Relaxed structures from a DFT study of benzotriazole adsorbed on bare β-Mo2N(001)

They can include metastable forms and reference structures, such as a clean host or a free molecule. Learned potentials proposed many of the starting structures, and made any amorphous part.

A slab (C6H5Mo64N35), relaxed in r2SCAN+rVV10 with the first 48 atoms held:
110
Lattice="12.0144 0 0 0 12.0144 0 0 0 27" pbc="T T F"
Mo 3.004 0 5
Mo 9.011 0 5
Mo 0 3.004 5
Mo 6.007 3.004 5
Mo 3.004 6.007 5
Mo 9.011 6.007 5
Mo 0 9.011 5
Mo 6.007 9.011 5
N 4.505 1.502 5.111
N 10.513 1.502 5.111
N 1.502 4.505 5.111
N 7.509 4.505 5.111
N 4.505 7.509 5.111
N 10.513 7.509 5.111
N 1.502 10.513 5.111
N 7.509 10.513 5.111
Mo 0 0 5.221
Mo 6.007 0 5.221
Mo 3.004 3.004 5.221
Mo 9.011 3.004 5.221
Mo 0 6.007 5.221
Mo 6.007 6.007 5.221
Mo 3.004 9.011 5.221
Mo 9.011 9.011 5.221
Mo 1.502 1.502 6.975
Mo 7.509 1.502 6.975
Mo 4.505 4.505 6.975
Mo 10.513 4.505 6.975
Mo 1.502 7.509 6.975
Mo 7.509 7.509 6.975
Mo 4.505 10.513 6.975
Mo 10.513 10.513 6.975
N 3.004 0 7.085
N 9.011 0 7.085
N 0 3.004 7.085
N 6.007 3.004 7.085
N 3.004 6.007 7.085
N 9.011 6.007 7.085
N 0 9.011 7.085
N 6.007 9.011 7.085
Mo 4.505 1.502 7.196
Mo 10.513 1.502 7.196
Mo 1.502 4.505 7.196
Mo 7.509 4.505 7.196
Mo 4.505 7.509 7.196
Mo 10.513 7.509 7.196
Mo 1.502 10.513 7.196
Mo 7.509 10.513 7.196
Mo 9.007 3.009 8.925
N 1.498 1.498 9.066
N 7.516 1.524 9.054
N 4.5 4.512 9.083
N 10.505 4.493 9.095
N 1.495 7.502 9.091
N 7.507 7.519 9.078
N 4.521 10.525 9.089
N 10.513 10.506 9.07
Mo 0.013 11.997 9.149
Mo 6.037 0.036 9.207
Mo 2.994 3.011 9.195
Mo 5.992 6.025 9.189
Mo 11.994 5.972 9.222
Mo 3.021 9 9.18
Mo 9.022 9.019 9.209
Mo 3.01 0.001 9.298
Mo 0.052 3.039 9.302
Mo 6.004 3.008 9.31
Mo 2.998 6.007 9.315
Mo 9.008 6.021 9.299
Mo 5.998 9.003 9.308
Mo 12.001 9.005 9.311
Mo 8.981 11.986 9.258
N 9.02 2.983 10.943
Mo 1.544 1.528 11.049
Mo 4.49 1.509 10.966
Mo 10.481 1.462 10.995
Mo 1.519 4.508 10.981
Mo 7.573 4.468 10.962
Mo 4.506 7.513 10.978
Mo 10.512 7.548 10.982
Mo 1.526 10.492 10.965
Mo 7.517 10.511 10.982
Mo 7.484 1.315 11.133
Mo 4.531 4.506 11.062
Mo 1.498 7.548 11.075
Mo 7.467 7.492 11.058
Mo 4.444 10.486 11.075
Mo 10.458 10.606 11.067
Mo 10.548 4.658 11.154
N 0.106 11.976 11.269
N 3.018 3.031 11.393
N 5.996 6.006 11.379
N 0.067 6.071 11.407
N 3.009 8.976 11.4
N 9 8.998 11.37
N 5.89 11.957 11.365
C 9.736 0.393 13.042
C 8.28 0.462 13.127
N 9.412 4.974 13.118
N 10.385 4.042 13.229
N 8.103 4.22 13.154
C 10.539 1.562 13.256
H 10.195 11.441 13.311
C 7.607 1.72 13.373
H 7.771 11.562 13.447
C 9.825 2.8 13.461
C 8.454 2.877 13.521
H 11.554 1.46 13.622
H 6.617 1.701 13.815
H 7.495 4.726 13.793

A slab (C6H5Mo64N35), relaxed in r2SCAN+rVV10 with the first 48 atoms held:
110
Lattice="12.0144 0 0 0 12.0144 0 0 0 27" pbc="T T F"
Mo 3.004 0 5
Mo 9.011 0 5
Mo 0 3.004 5
Mo 6.007 3.004 5
Mo 3.004 6.007 5
Mo 9.011 6.007 5
Mo 0 9.011 5
Mo 6.007 9.011 5
N 4.505 1.502 5.111
N 10.513 1.502 5.111
N 1.502 4.505 5.111
N 7.509 4.505 5.111
N 4.505 7.509 5.111
N 10.513 7.509 5.111
N 1.502 10.513 5.111
N 7.509 10.513 5.111
Mo 0 0 5.221
Mo 6.007 0 5.221
Mo 3.004 3.004 5.221
Mo 9.011 3.004 5.221
Mo 0 6.007 5.221
Mo 6.007 6.007 5.221
Mo 3.004 9.011 5.221
Mo 9.011 9.011 5.221
Mo 1.502 1.502 6.975
Mo 7.509 1.502 6.975
Mo 4.505 4.505 6.975
Mo 10.513 4.505 6.975
Mo 1.502 7.509 6.975
Mo 7.509 7.509 6.975
Mo 4.505 10.513 6.975
Mo 10.513 10.513 6.975
N 3.004 0 7.085
N 9.011 0 7.085
N 0 3.004 7.085
N 6.007 3.004 7.085
N 3.004 6.007 7.085
N 9.011 6.007 7.085
N 0 9.011 7.085
N 6.007 9.011 7.085
Mo 4.505 1.502 7.196
Mo 10.513 1.502 7.196
Mo 1.502 4.505 7.196
Mo 7.509 4.505 7.196
Mo 4.505 7.509 7.196
Mo 10.513 7.509 7.196
Mo 1.502 10.513 7.196
Mo 7.509 10.513 7.196
Mo 0 -0.001 8.923
N 1.492 1.495 9.05
N 7.506 1.503 9.078
N 4.496 4.492 9.092
N 10.512 4.503 9.079
N 1.503 7.502 9.075
N 7.514 7.514 9.096
N 4.505 10.512 9.079
N 10.513 10.514 9.059
Mo 6 0.005 9.196
Mo 2.982 2.973 9.21
Mo 8.998 3.019 9.183
Mo -0.001 6.001 9.19
Mo 6.006 6.006 9.188
Mo 3.013 9 9.18
Mo 9.036 9.035 9.22
Mo 3.002 0.002 9.311
Mo 0.008 3.001 9.312
Mo 6.002 3.001 9.313
Mo 3.002 6 9.311
Mo 9.012 6.01 9.313
Mo 6.009 9.012 9.313
Mo 12.001 8.992 9.291
Mo 9.005 12.01 9.308
N 0.009 0.029 10.928
Mo 4.518 1.501 10.984
Mo 10.524 1.452 11
Mo 1.504 4.522 10.972
Mo 7.505 4.512 10.984
Mo 4.509 7.51 10.982
Mo 10.512 7.486 10.973
Mo 1.452 10.545 10.993
Mo 7.485 10.514 10.972
Mo 1.58 1.541 11.083
Mo 7.51 1.519 11.061
Mo 4.527 4.531 11.079
Mo 10.506 4.508 11.063
Mo 1.522 7.51 11.057
Mo 7.509 7.509 11.082
Mo 10.486 10.448 11.113
Mo 4.518 10.498 11.064
N 6.008 0.005 11.382
N 8.991 3.027 11.366
N 3.048 3.054 11.378
N 0.005 6.011 11.381
N 6.017 6.021 11.389
N 3.021 9.003 11.361
N 8.985 8.986 11.414
C 1.138 11.061 13.148
C 10.819 0.984 13.194
C 10.643 11.513 13.249
C 11.744 10.623 13.257
C 1.288 0.492 13.399
C 0.173 1.351 13.512
H 11.576 9.616 13.622
H 10.058 1.541 13.74
H 1.845 10.448 13.706
H 9.711 11.152 13.674
N 2.386 1.155 13.932
N 0.681 2.432 14.16
N 2.023 2.316 14.371
H 0.229 3.308 14.366

A slab (C6H5Mo64N35), relaxed in rev-vdW-DF2 with the first 48 atoms held:
110
Lattice="12.0456 0 0 0 12.0456 0 0 0 27.0702" pbc="T T F"
Mo 3.012 0 5.013
Mo 9.034 0 5.013
Mo 0 3.012 5.013
Mo 6.023 3.012 5.013
Mo 3.012 6.023 5.013
Mo 9.034 6.023 5.013
Mo 0 9.034 5.013
Mo 6.023 9.034 5.013
N 4.517 1.506 5.124
N 10.54 1.506 5.124
N 1.506 4.517 5.124
N 7.529 4.517 5.124
N 4.517 7.529 5.124
N 10.54 7.529 5.124
N 1.506 10.54 5.124
N 7.529 10.54 5.124
Mo 0 0 5.235
Mo 6.023 0 5.235
Mo 3.012 3.012 5.235
Mo 9.034 3.012 5.235
Mo 0 6.023 5.235
Mo 6.023 6.023 5.235
Mo 3.012 9.034 5.235
Mo 9.034 9.034 5.235
Mo 1.506 1.506 6.993
Mo 7.529 1.506 6.993
Mo 4.517 4.517 6.993
Mo 10.54 4.517 6.993
Mo 1.506 7.529 6.993
Mo 7.529 7.529 6.993
Mo 4.517 10.54 6.993
Mo 10.54 10.54 6.993
N 3.012 0 7.103
N 9.034 0 7.103
N 0 3.012 7.103
N 6.023 3.012 7.103
N 3.012 6.023 7.103
N 9.034 6.023 7.103
N 0 9.034 7.103
N 6.023 9.034 7.103
Mo 4.517 1.506 7.215
Mo 10.54 1.506 7.215
Mo 1.506 4.517 7.215
Mo 7.529 4.517 7.215
Mo 4.517 7.529 7.215
Mo 10.54 7.529 7.215
Mo 1.506 10.54 7.215
Mo 7.529 10.54 7.215
Mo 9.031 3.014 8.964
N 1.505 1.504 9.094
N 7.532 1.524 9.075
N 4.513 4.524 9.108
N 10.534 4.507 9.116
N 1.499 7.523 9.116
N 7.527 7.536 9.104
N 4.53 10.549 9.113
N 10.539 10.536 9.099
Mo 6.047 0.03 9.226
Mo 3.004 3.02 9.216
Mo 6.01 6.036 9.212
Mo 12.028 5.993 9.242
Mo 3.024 9.026 9.201
Mo 9.042 9.04 9.229
Mo 0.013 12.031 9.18
Mo 3.015 -0.001 9.32
Mo 0.041 3.039 9.319
Mo 6.019 3.012 9.326
Mo 3.006 6.023 9.334
Mo 9.033 6.037 9.316
Mo 6.018 9.031 9.327
Mo 12.032 9.03 9.332
Mo 9.007 12.02 9.279
Mo 4.498 1.512 11.005
Mo 10.509 1.468 11.032
N 9.041 2.992 10.987
Mo 1.525 4.522 11.018
Mo 7.585 4.484 10.999
Mo 4.52 7.532 11.018
Mo 10.543 7.567 11.021
Mo 1.528 10.519 11.008
Mo 7.532 10.535 11.019
Mo 1.541 1.528 11.084
Mo 4.534 4.516 11.095
Mo 7.494 7.518 11.091
Mo 1.508 7.562 11.107
Mo 4.467 10.513 11.107
Mo 10.496 10.625 11.1
Mo 7.507 1.333 11.161
Mo 10.57 4.66 11.183
N 0.097 12.012 11.303
N 3.02 3.034 11.41
N 6.014 6.021 11.394
N 0.06 6.08 11.422
N 3.019 9.004 11.415
N 9.027 9.027 11.39
N 5.918 11.997 11.382
C 9.753 0.397 13.094
C 8.294 0.468 13.173
N 8.112 4.236 13.194
N 9.434 4.996 13.158
C 10.56 1.57 13.304
N 10.405 4.058 13.266
C 7.62 1.729 13.415
H 10.213 11.47 13.363
C 9.845 2.812 13.505
H 7.777 11.592 13.486
C 8.466 2.891 13.562
H 11.582 1.468 13.674
H 6.617 1.714 13.847
H 7.496 4.749 13.836

A slab (C6H5Mo64N35), relaxed in vdW-DF2 with the first 48 atoms held:
110
Lattice="12.3616 0 0 0 12.3616 0 0 0 27.7803" pbc="T T F"
Mo 3.091 0 5.144
Mo 9.271 0 5.144
Mo 0 3.091 5.144
Mo 6.181 3.091 5.144
Mo 3.091 6.181 5.144
Mo 9.271 6.181 5.144
Mo 0 9.271 5.144
Mo 6.181 9.271 5.144
N 4.635 1.545 5.259
N 10.817 1.545 5.259
N 1.545 4.635 5.259
N 7.726 4.635 5.259
N 4.635 7.726 5.259
N 10.817 7.726 5.259
N 1.545 10.817 5.259
N 7.726 10.817 5.259
Mo 0 0 5.372
Mo 6.181 0 5.372
Mo 3.091 3.091 5.372
Mo 9.271 3.091 5.372
Mo 0 6.181 5.372
Mo 6.181 6.181 5.372
Mo 3.091 9.271 5.372
Mo 9.271 9.271 5.372
Mo 1.545 1.545 7.177
Mo 7.726 1.545 7.177
Mo 4.635 4.635 7.177
Mo 10.817 4.635 7.177
Mo 1.545 7.726 7.177
Mo 7.726 7.726 7.177
Mo 4.635 10.817 7.177
Mo 10.817 10.817 7.177
N 3.091 0 7.29
N 9.271 0 7.29
N 0 3.091 7.29
N 6.181 3.091 7.29
N 3.091 6.181 7.29
N 9.271 6.181 7.29
N 0 9.271 7.29
N 6.181 9.271 7.29
Mo 4.635 1.545 7.404
Mo 10.817 1.545 7.404
Mo 1.545 4.635 7.404
Mo 7.726 4.635 7.404
Mo 4.635 7.726 7.404
Mo 10.817 7.726 7.404
Mo 1.545 10.817 7.404
Mo 7.726 10.817 7.404
Mo 9.26 3.094 9.225
N 7.729 1.557 9.347
N 4.627 4.63 9.35
N 7.721 7.728 9.341
N 1.541 1.533 9.351
N 10.794 4.62 9.43
Mo 6.169 6.187 9.443
N 1.54 7.721 9.36
Mo 3.096 9.278 9.44
N 4.648 10.832 9.373
N 10.813 10.811 9.35
Mo 6.208 0.04 9.495
Mo 3.084 3.088 9.46
Mo 0.003 6.153 9.465
Mo 9.282 9.262 9.466
Mo 0.004 12.357 9.464
Mo 9.281 -0.001 9.6
Mo 0.004 3.075 9.611
Mo 6.17 3.084 9.627
Mo 3.088 6.183 9.603
Mo 9.241 6.168 9.612
Mo 6.169 9.26 9.603
Mo 12.354 9.268 9.613
Mo 3.09 12.357 9.614
Mo 4.589 1.542 11.315
Mo 10.746 1.555 11.33
N 9.248 3.084 11.304
Mo 1.564 4.609 11.303
Mo 7.685 4.572 11.327
Mo 4.617 7.735 11.31
Mo 10.799 7.754 11.305
Mo 1.552 10.802 11.315
Mo 7.728 10.767 11.296
Mo 1.551 1.549 11.396
Mo 4.633 4.656 11.391
Mo 7.692 7.729 11.383
Mo 1.586 7.776 11.406
Mo 4.619 10.79 11.418
Mo 10.837 10.848 11.389
Mo 7.67 1.367 11.478
Mo 10.943 4.866 11.53
N 3.098 3.101 11.71
N 6.132 6.218 11.651
N 0.157 6.28 11.704
N 3.1 9.287 11.719
N 9.275 9.27 11.697
N 6.087 12.288 11.725
N 0.042 12.352 11.678
N 10.092 5.575 13.48
N 7.713 4.42 13.573
N 10.532 4.398 13.579
C 8.45 0.808 13.849
C 7.725 2.028 13.849
C 9.886 0.826 13.941
C 8.42 3.309 13.928
H 8.128 5.273 13.947
C 10.574 2.031 14.04
H 6.67 2.04 14.088
C 9.852 3.285 14.075
H 7.934 12.239 14.054
H 10.416 12.251 14.071
H 11.639 2.038 14.23
